Relaxed surfaces of NaTi2Se3 (P63/mmc)

Miller indices refer to the conventional cell with roughly a = 3.8 Å, c = 20.1 Å. A slab's termination, or an adsorbate's site, needn't be the most stable one. Unless it was free, the lattice is the bulk crystal's, which may come from another functional.

A (0001) slab (4 Na, 12 Se and 8 Ti atoms, net moment 0.1 μB), relaxed in r2SCAN with the first 14 atoms held:
24
Lattice="3.8015 0 0 0 6.564 0 0 0 34.7469" pbc="T T F"
Se 1.901 3.25 12.392
Se 0 6.532 12.392
Ti 0 2.147 13.952
Ti 1.901 5.429 13.952
Se 1.901 1.091 15.401
Se 0 4.373 15.401
Na 0 0 17.373
Na 1.901 3.282 17.373
Se 0 2.191 19.346
Se 1.901 5.473 19.346
Ti 1.901 1.135 20.795
Ti 0 4.417 20.795
Se 0 0.032 22.355
Se 1.901 3.314 22.355
Na 1.901 3.296 7.841
Se 1.901 1.052 9.366
Se 0 4.403 9.423
Ti 0 2.099 10.819
Ti 1.901 5.481 10.858
Ti 1.901 1.183 23.927
Ti 0 4.365 23.889
Se 1.901 5.443 25.324
Se 0 2.23 25.381
Na 0 6.55 26.906

A (0001) slab (4 Na, 12 Se and 8 Ti atoms), relaxed in r2SCAN with the first 12 atoms held:
24
Lattice="3.8015 0 0 0 6.564 0 0 0 32.7745" pbc="T T F"
Ti 1.901 1.135 11.98
Ti 0 4.417 11.98
Se 0 2.191 13.429
Se 1.901 5.473 13.429
Na 0 0 15.401
Na 1.901 3.282 15.401
Se 1.901 1.091 17.373
Se 0 4.373 17.373
Ti 0 2.147 18.822
Ti 1.901 5.429 18.822
Se 1.901 3.25 20.383
Se 0 6.532 20.383
Se 0 2.199 7.558
Se 1.901 5.481 7.558
Ti 1.901 1.088 8.884
Ti 0 4.37 8.884
Se 0 0.024 10.466
Se 1.901 3.306 10.466
Ti 0 2.154 21.931
Ti 1.901 5.436 21.931
Se 1.901 1.088 23.412
Se 0 4.37 23.412
Na 0 0 25.195
Na 1.901 3.282 25.195

A (10-11) slab (16 Na, 48 Se and 32 Ti atoms), relaxed in r2SCAN with the first 42 atoms held:
96
Lattice="7.5853 0 0 1.9052 20.1966 0 0 0 29.4575" pbc="T T F"
Ti 1.84 15.038 11.988
Ti 5.633 15.038 11.988
Se 1.898 3.305 12.31
Se 5.69 3.305 12.31
Se 3.766 10.348 12.344
Se 7.559 10.348 12.344
Se 3.766 0.16 12.888
Se 7.559 0.16 12.888
Na 1.87 8.223 13.106
Na 5.662 8.223 13.106
Se 3.766 16.286 13.324
Se 7.559 16.286 13.324
Se 3.766 6.098 13.868
Se 7.559 6.098 13.868
Se 1.842 13.141 13.901
Se 5.635 13.141 13.901
Ti 1.899 1.408 14.224
Ti 5.692 1.408 14.224
Ti 1.899 4.487 14.733
Ti 5.692 4.487 14.733
Ti 3.728 11.423 14.725
Ti 7.521 11.423 14.725
Na 1.87 18.053 14.729
Na 5.662 18.053 14.729
Ti 3.728 14.503 15.233
Ti 7.521 14.503 15.233
Se 3.785 2.769 15.556
Se 7.578 2.769 15.556
Se 1.861 9.812 15.589
Se 5.654 9.812 15.589
Se 3.766 19.821 16.134
Se 7.559 19.821 16.134
Na 3.757 7.687 16.352
Na 7.55 7.687 16.352
Se 1.861 15.75 16.57
Se 5.654 15.75 16.57
Se 1.861 5.562 17.114
Se 5.653 5.562 17.114
Se 3.729 12.605 17.147
Se 7.522 12.605 17.147
Ti 3.786 0.872 17.47
Ti 7.579 0.872 17.47
Se 1.823 14.086 7.663
Se 5.616 14.086 7.663
Na 1.904 19.487 8.538
Na 5.697 19.487 8.538
Ti 3.744 12.453 8.681
Ti 7.537 12.453 8.681
Se 1.84 10.718 9.005
Se 5.633 10.718 9.005
Ti 3.749 15.318 9.09
Ti 7.542 15.318 9.09
Se 1.897 1.046 9.532
Se 5.69 1.046 9.532
Na 3.763 8.555 9.813
Na 7.556 8.555 9.813
Se 1.852 16.922 9.925
Se 5.644 16.922 9.925
Se 1.89 6.391 10.46
Se 5.683 6.391 10.46
Se 3.756 13.597 10.903
Se 7.549 13.597 10.903
Ti 3.796 1.884 11.076
Ti 7.588 1.884 11.076
Ti 1.846 11.856 11.393
Ti 5.639 11.856 11.393
Na 3.769 18.627 11.481
Na 7.562 18.627 11.481
Ti 3.788 5.09 11.581
Ti 7.581 5.09 11.581
Ti 1.845 10.815 17.881
Ti 5.638 10.815 17.881
Ti 3.777 4.053 18.056
Ti 7.569 4.053 18.056
Na 3.791 17.341 18.331
Na 7.584 17.341 18.331
Ti 1.817 14.046 18.399
Ti 5.61 14.046 18.399
Se 1.858 2.322 18.554
Se 5.65 2.322 18.554
Se 3.743 9.51 18.982
Se 7.536 9.51 18.982
Se 1.924 19.29 19.45
Se 5.717 19.29 19.45
Na 1.882 7.359 19.667
Na 5.674 7.359 19.667
Se 3.718 14.719 19.855
Se 7.511 14.719 19.855
Ti 1.922 0.601 20.361
Ti 5.715 0.601 20.361
Se 3.819 5.2 20.439
Se 7.612 5.2 20.439
Ti 1.924 3.463 20.774
Ti 5.716 3.463 20.774
Se 3.828 1.854 21.794
Se 7.62 1.854 21.794

A (10-12) slab (8 Na, 24 Se and 16 Ti atoms, net moment 2.8 μB), relaxed in r2SCAN with the first 18 atoms held:
48
Lattice="3.8015 0 0 0 20.9802 0 0 0 27.2278" pbc="T T F"
Se 1.901 20.819 11.636
Ti 0 8.939 12.048
Na 0 2.054 12.055
Na 1.901 12.544 12.055
Ti 0 16.148 12.063
Se 1.901 4.268 12.474
Ti 0 5.975 13.024
Se 1.901 15.103 13.519
Se 1.901 7.802 13.583
Se 0 18.312 13.644
Se 0 11.012 13.708
Ti 1.901 20.139 14.203
Se 0 0.866 14.754
Na 1.901 3.08 15.173
Ti 1.901 9.966 15.165
Na 0 13.571 15.173
Ti 1.901 17.175 15.18
Se 0 5.295 15.591
Se 0 8.551 7.533
Se 0 16.391 7.51
Ti 1.901 18.151 8.296
Se 0 19.901 8.461
Na 1.901 1.183 8.845
Na 0 11.217 8.796
Ti 1.901 8.034 9.089
Ti 1.901 15.385 9.126
Se 0 3.469 9.164
Ti 1.901 4.92 10.052
Se 0 13.967 10.217
Se 0 6.786 10.526
Se 1.901 10.057 10.599
Se 1.901 17.355 10.686
Ti 0 19.154 11.05
Ti 1.901 6.96 16.178
Se 0 8.759 16.542
Se 0 16.057 16.629
Se 1.901 19.328 16.702
Se 1.901 12.147 17.011
Ti 0 0.214 17.176
Se 1.901 1.666 18.064
Ti 0 10.729 18.102
Ti 0 18.08 18.139
Na 0 3.951 18.382
Na 1.901 14.897 18.431
Se 1.901 6.214 18.767
Ti 0 7.963 18.932
Se 1.901 9.723 19.718
Se 1.901 17.563 19.694

A (10-10) slab (8 Na, 24 Se and 16 Ti atoms, net moment 1.1 μB), relaxed in r2SCAN with the first 32 atoms held:
48
Lattice="3.8015 0 0 0 19.9269 0 0 0 31.1656" pbc="T T F"
Se 0 1.972 11.751
Se 0 7.991 11.751
Ti 0 13.385 11.794
Ti 0 16.506 11.794
Ti 1.901 3.421 12.807
Ti 1.901 6.542 12.807
Se 1.901 11.936 12.851
Se 1.901 17.955 12.851
Na 0 0 13.942
Se 0 4.982 13.91
Na 0 9.963 13.942
Se 0 14.945 13.974
Se 1.901 1.972 15.033
Se 1.901 7.991 15.033
Ti 1.901 13.385 15.076
Ti 1.901 16.506 15.076
Ti 0 3.421 16.089
Ti 0 6.542 16.089
Se 0 11.936 16.133
Se 0 17.955 16.133
Na 1.901 0 17.224
Se 1.901 4.982 17.192
Na 1.901 9.963 17.224
Se 1.901 14.945 17.256
Se 0 1.972 18.314
Se 0 7.991 18.314
Ti 0 13.385 18.358
Ti 0 16.506 18.358
Ti 1.901 3.421 19.371
Ti 1.901 6.542 19.371
Se 1.901 11.936 19.415
Se 1.901 17.955 19.415
Se 0 14.945 7.533
Ti 1.901 13.508 8.799
Ti 1.901 16.382 8.799
Se 0 11.906 9.517
Se 0 17.985 9.517
Na 1.901 0.064 10.603
Na 1.901 9.899 10.603
Se 1.901 14.945 10.864
Se 0 4.982 20.302
Na 0 10.028 20.562
Na 0 19.863 20.562
Se 1.901 1.942 21.648
Se 1.901 8.021 21.648
Ti 0 3.544 22.367
Ti 0 6.419 22.367
Se 1.901 4.982 23.633
